Relaxed structures: R-3m SrNiF6(11-20) on P63/mmc WSe2(0001)

3 cells of SrNiF6(11-20) on 9 of WSe2(0001), with [2-201] along [5-4-10]; the film is strained by +4.0% and +1.3% in the plane and −2.0% along its normal. The learned potential PET-MAD placed the film on the substrate, for up to three pairs of terminations. DFT then relaxed up to 6 Å on each side of the interface, with the rest of the substrate held and the rest of the film rigid, and the same atoms of each slab alone.

The interface (108 F, 18 Ni, 72 Se, 18 Sr and 36 W atoms), relaxed in r2SCAN+rVV10:
252
Lattice="-1.6497 8.5719 0 -9.8979 0 0 0 0 60.48" pbc="T T F"
Se -8.242 0.946 7.517
Se -4.942 0.946 7.517
Se -1.643 0.946 7.517
Se -9.892 3.803 7.517
Se -6.592 3.803 7.517
Se -3.293 3.803 7.517
Se -8.242 6.66 7.517
Se -4.942 6.66 7.517
Se -1.643 6.66 7.517
W -9.894 1.898 9.181
W -6.595 1.898 9.181
W -3.296 1.898 9.181
W -8.245 4.755 9.181
W -4.945 4.755 9.181
W -1.646 4.755 9.181
W -9.894 7.613 9.181
W -6.595 7.613 9.181
W -3.296 7.613 9.181
Se -8.245 0.945 10.841
Se -4.945 0.945 10.841
Se -1.646 0.945 10.841
Se -9.894 3.802 10.841
Se -6.595 3.802 10.841
Se -3.296 3.802 10.841
Se -8.245 6.66 10.841
Se -4.945 6.66 10.841
Se -1.646 6.66 10.841
Se -9.898 1.905 14.157
Se -6.599 1.905 14.157
Se -3.299 1.905 14.157
Se -8.248 4.762 14.157
Se -4.949 4.762 14.157
Se -1.65 4.762 14.157
Se -9.898 7.619 14.157
Se -6.599 7.619 14.157
Se -3.299 7.619 14.157
W -8.248 0.952 15.823
W -4.949 0.952 15.823
W -1.65 0.952 15.823
W -9.898 3.81 15.823
W -6.599 3.81 15.823
W -3.299 3.81 15.823
W -8.248 6.667 15.823
W -4.949 6.667 15.823
W -1.65 6.667 15.823
Se -9.898 1.905 17.489
Se -6.599 1.905 17.489
Se -3.299 1.905 17.489
Se -8.248 4.762 17.489
Se -4.949 4.762 17.489
Se -1.65 4.762 17.489
Se -9.898 7.619 17.489
Se -6.599 7.619 17.489
Se -3.299 7.619 17.489
Se -8.248 0.952 20.699
Se -4.949 0.952 20.699
Se -1.65 0.952 20.699
Se -9.898 3.81 20.699
Se -6.599 3.81 20.699
Se -3.299 3.81 20.699
Se -8.248 6.667 20.699
Se -4.949 6.667 20.699
Se -1.65 6.667 20.699
W -9.898 1.905 22.365
W -6.599 1.905 22.365
W -3.299 1.905 22.365
W -8.248 4.762 22.365
W -4.949 4.762 22.365
W -1.65 4.762 22.365
W -9.898 7.619 22.365
W -6.599 7.619 22.365
W -3.299 7.619 22.365
Se -8.248 0.952 24.031
Se -4.949 0.952 24.031
Se -1.65 0.952 24.031
Se -9.898 3.81 24.031
Se -6.599 3.81 24.031
Se -3.299 3.81 24.031
Se -8.248 6.667 24.031
Se -4.949 6.667 24.031
Se -1.65 6.667 24.031
Se -9.895 0.133 27.279
Se -6.587 0.132 27.273
Se -3.288 0.131 27.273
Se -8.242 2.991 27.272
Se -4.95 2.996 27.268
Se -1.646 2.998 27.276
Se -9.892 5.846 27.275
Se -6.597 5.85 27.282
Se -3.29 5.851 27.278
W -9.891 2.045 28.93
W -6.594 2.036 28.934
W -3.303 2.042 28.923
W -8.249 4.892 28.939
W -4.942 4.902 28.931
W -1.642 4.902 28.941
W -3.295 7.749 28.945
W -9.887 7.753 28.929
W -6.586 7.76 28.937
Se -9.884 0.142 30.596
Se -6.587 0.132 30.6
Se -3.292 0.153 30.595
Se -8.243 2.985 30.598
Se -4.949 3.001 30.592
Se -1.653 2.988 30.597
Se -6.594 5.85 30.604
Se -3.295 5.844 30.611
Se -9.89 5.859 30.603
F -7.048 1.831 33.043
F -4.455 1.504 33.081
F -8.307 4.514 33.086
F -1.039 4.624 33.077
F -2.234 7.271 33.096
F -4.851 7.387 33.052
F -1.634 0.61 34.172
F -5.404 3.476 34.185
F -9.362 6.37 34.223
Ni -5.762 1.711 34.268
F -9.887 2.805 34.278
Ni -9.626 4.592 34.281
F -3.822 5.625 34.334
Ni -3.554 7.399 34.281
F -7.769 8.519 34.285
Sr -8.787 0.303 34.579
Sr -2.731 3.126 34.579
Sr -6.582 6 34.572
F -4.499 1.562 35.536
F -7.052 1.944 35.494
F -8.351 4.475 35.536
F -1.012 4.745 35.52
F -4.854 7.605 35.5
F -2.288 7.327 35.551
F -9.398 1.526 36.629
F -2.089 1.862 36.593
F -3.348 4.363 36.636
F -5.939 4.723 36.591
F -7.203 7.239 36.625
F -9.794 7.594 36.599
F -6.501 0.611 37.787
Ni -0.806 1.725 37.842
F -10.35 3.465 37.794
Ni -4.656 4.578 37.84
F -4.298 6.318 37.787
Ni -8.507 7.442 37.84
Sr -3.835 0.297 37.851
F -5.016 2.839 37.859
Sr -7.683 3.16 37.853
F -8.866 5.702 37.859
Sr -1.635 6.016 37.852
F -2.813 8.557 37.863
F -2.105 1.923 39.043
F -5.954 4.78 39.043
F -9.803 7.638 39.043
F -9.425 1.577 39.066
F -3.376 4.434 39.066
F -7.225 7.291 39.066
F -4.462 1.535 40.081
F -7.039 1.885 40.059
F -8.311 4.392 40.081
F -0.99 4.743 40.059
F -2.262 7.249 40.081
F -4.84 7.6 40.059
Sr -8.779 0.298 41.286
F -1.567 0.623 41.264
Ni -5.757 1.73 41.288
F -9.947 2.836 41.313
Sr -2.73 3.156 41.286
F -5.417 3.481 41.264
Ni -9.607 4.587 41.288
F -3.898 5.693 41.313
Sr -6.579 6.013 41.286
F -9.266 6.338 41.264
Ni -3.558 7.444 41.288
F -7.747 8.551 41.313
F -4.476 1.577 42.518
F -7.054 1.923 42.495
F -8.325 4.434 42.518
F -1.005 4.78 42.495
F -2.276 7.291 42.518
F -4.854 7.638 42.495
F -9.411 1.535 43.532
F -2.09 1.885 43.511
F -3.362 4.392 43.532
F -5.939 4.743 43.511
F -7.211 7.249 43.532
F -9.789 7.6 43.511
Sr -3.83 0.298 44.738
F -6.516 0.623 44.716
Ni -0.808 1.73 44.739
Sr -7.679 3.156 44.738
F -10.365 3.481 44.716
Ni -4.657 4.587 44.739
Sr -1.63 6.013 44.738
F -4.317 6.338 44.716
Ni -8.507 7.444 44.739
F -4.997 2.836 44.765
F -8.847 5.693 44.765
F -2.798 8.551 44.765
F -2.105 1.923 45.946
F -5.954 4.78 45.946
F -9.803 7.638 45.946
F -9.425 1.577 45.97
F -3.376 4.434 45.97
F -7.225 7.291 45.97
F -4.462 1.535 46.984
F -7.039 1.885 46.962
F -8.311 4.392 46.984
F -0.99 4.743 46.962
F -2.262 7.249 46.984
F -4.84 7.6 46.962
F -6.116 0 48.248
Sr -8.77 0.297 48.229
F -1.544 0.624 48.151
Ni -5.757 1.742 48.183
F -9.966 2.857 48.248
Sr -2.721 3.154 48.229
F -5.393 3.481 48.151
Ni -9.607 4.599 48.183
F -3.917 5.715 48.248
Sr -6.57 6.011 48.229
F -9.242 6.338 48.151
Ni -3.558 7.456 48.183
F -4.493 1.591 49.426
F -7.048 1.965 49.387
F -8.342 4.448 49.426
F -0.999 4.823 49.387
F -2.293 7.305 49.426
F -4.848 7.68 49.387
F -9.407 1.518 50.504
F -2.076 1.829 50.468
F -3.358 4.375 50.504
F -5.925 4.686 50.468
F -7.207 7.232 50.504
F -9.774 7.543 50.468
Sr -3.838 0.299 51.543
Sr -7.687 3.156 51.543
Sr -1.638 6.014 51.543
F -6.566 0.621 51.701
Ni -0.805 1.713 51.745
F -10.415 3.479 51.701
Ni -4.655 4.57 51.745
F -4.366 6.336 51.701
Ni -8.504 7.427 51.745
F -4.952 2.804 51.819
F -8.801 5.662 51.819
F -2.752 8.519 51.819
F -9.418 1.659 52.95
F -2.112 1.852 52.916
F -3.369 4.517 52.95
F -5.961 4.71 52.916
F -7.218 7.374 52.95
F -9.81 7.567 52.916

The strained slab of R-3m SrNiF6(11-20) alone (108 F, 18 Ni and 18 Sr atoms), relaxed in r2SCAN+rVV10:
144
Lattice="-1.6497 8.5719 0 -9.8979 0 0 0 0 33.6" pbc="T T F"
F -4.451 1.676 6.926
F -7.038 1.857 6.894
F -8.3 4.534 6.926
F -0.989 4.714 6.894
F -2.251 7.39 6.926
F -4.838 7.571 6.894
F -1.617 0.71 8.045
F -5.466 3.567 8.043
F -9.316 6.424 8.043
F -6.044 0.033 8.137
Ni -5.756 1.8 8.099
F -9.894 2.89 8.137
Ni -9.605 4.657 8.099
F -3.845 5.748 8.137
Ni -3.557 7.515 8.099
Sr -8.768 0.353 8.275
Sr -2.72 3.21 8.275
Sr -6.569 6.067 8.275
F -7.057 1.979 9.333
F -1.008 4.836 9.334
F -4.857 7.692 9.334
F -4.482 1.685 9.367
F -8.332 4.542 9.367
F -2.283 7.4 9.367
F -9.414 1.552 10.43
F -2.07 1.943 10.398
F -3.365 4.41 10.43
F -5.92 4.801 10.398
F -7.214 7.267 10.43
F -9.769 7.658 10.398
Sr -3.834 0.361 11.574
F -6.486 0.657 11.585
Ni -0.803 1.778 11.634
Sr -7.683 3.219 11.574
F -10.335 3.514 11.585
Ni -4.653 4.635 11.634
Sr -1.634 6.076 11.574
F -4.287 6.371 11.585
Ni -8.502 7.493 11.634
F -1.173 0.044 11.666
F -5.022 2.901 11.666
F -8.871 5.758 11.666
F -2.1 1.98 12.83
F -5.949 4.837 12.83
F -9.799 7.694 12.83
F -9.42 1.633 12.854
F -3.372 4.49 12.854
F -7.221 7.348 12.854
F -7.035 1.942 13.846
F -0.986 4.799 13.846
F -4.835 7.656 13.846
F -4.457 1.591 13.868
F -8.307 4.449 13.868
F -2.258 7.306 13.868
F -6.093 0.035 15.1
Sr -8.774 0.355 15.073
F -1.563 0.68 15.051
Ni -5.753 1.786 15.075
F -9.942 2.893 15.1
Sr -2.726 3.212 15.073
F -5.412 3.537 15.051
Ni -9.602 4.644 15.075
F -3.893 5.75 15.1
Sr -6.575 6.07 15.073
F -9.261 6.394 15.051
Ni -3.553 7.501 15.075
F -4.471 1.633 16.305
F -7.049 1.98 16.282
F -8.321 4.49 16.305
F -1 4.837 16.282
F -2.272 7.348 16.305
F -4.85 7.694 16.282
F -9.406 1.591 17.319
F -2.086 1.942 17.298
F -3.358 4.449 17.319
F -5.935 4.799 17.298
F -7.207 7.306 17.319
F -9.784 7.656 17.298
Sr -3.825 0.355 18.525
F -6.512 0.68 18.503
Ni -0.804 1.786 18.526
Sr -7.675 3.212 18.525
F -10.361 3.537 18.503
Ni -4.653 4.644 18.526
Sr -1.626 6.07 18.525
F -4.312 6.394 18.503
Ni -8.502 7.501 18.526
F -1.144 0.035 18.552
F -4.993 2.893 18.552
F -8.842 5.75 18.552
F -2.1 1.98 19.733
F -5.949 4.837 19.733
F -9.799 7.694 19.733
F -9.42 1.633 19.757
F -3.372 4.49 19.757
F -7.221 7.348 19.757
F -7.035 1.942 20.75
F -0.986 4.799 20.75
F -4.835 7.656 20.75
F -4.457 1.591 20.771
F -8.307 4.449 20.771
F -2.258 7.306 20.771
F -1.54 0.681 21.938
F -5.389 3.538 21.938
F -9.238 6.395 21.938
F -6.112 0.057 22.035
Sr -8.765 0.353 22.016
Ni -5.753 1.798 21.97
F -9.961 2.914 22.035
Sr -2.716 3.211 22.016
Ni -9.602 4.655 21.97
F -3.912 5.771 22.035
Sr -6.565 6.068 22.016
Ni -3.553 7.513 21.97
F -4.489 1.647 23.213
F -7.043 2.022 23.174
F -8.338 4.505 23.213
F -0.994 4.879 23.174
F -2.289 7.362 23.213
F -4.843 7.737 23.174
F -9.402 1.574 24.291
F -2.071 1.885 24.256
F -3.354 4.432 24.291
F -5.921 4.743 24.256
F -7.203 7.289 24.291
F -9.77 7.6 24.256
Sr -3.833 0.356 25.33
Sr -7.682 3.213 25.33
Sr -1.634 6.07 25.33
F -6.561 0.678 25.488
Ni -0.801 1.769 25.532
F -10.411 3.535 25.488
Ni -4.65 4.627 25.532
F -4.362 6.392 25.488
Ni -8.499 7.484 25.532
F -1.098 0.004 25.606
F -4.947 2.861 25.606
F -8.796 5.718 25.606
F -9.413 1.716 26.737
F -2.107 1.909 26.703
F -3.364 4.573 26.737
F -5.957 4.766 26.703
F -7.213 7.431 26.737
F -9.806 7.624 26.703
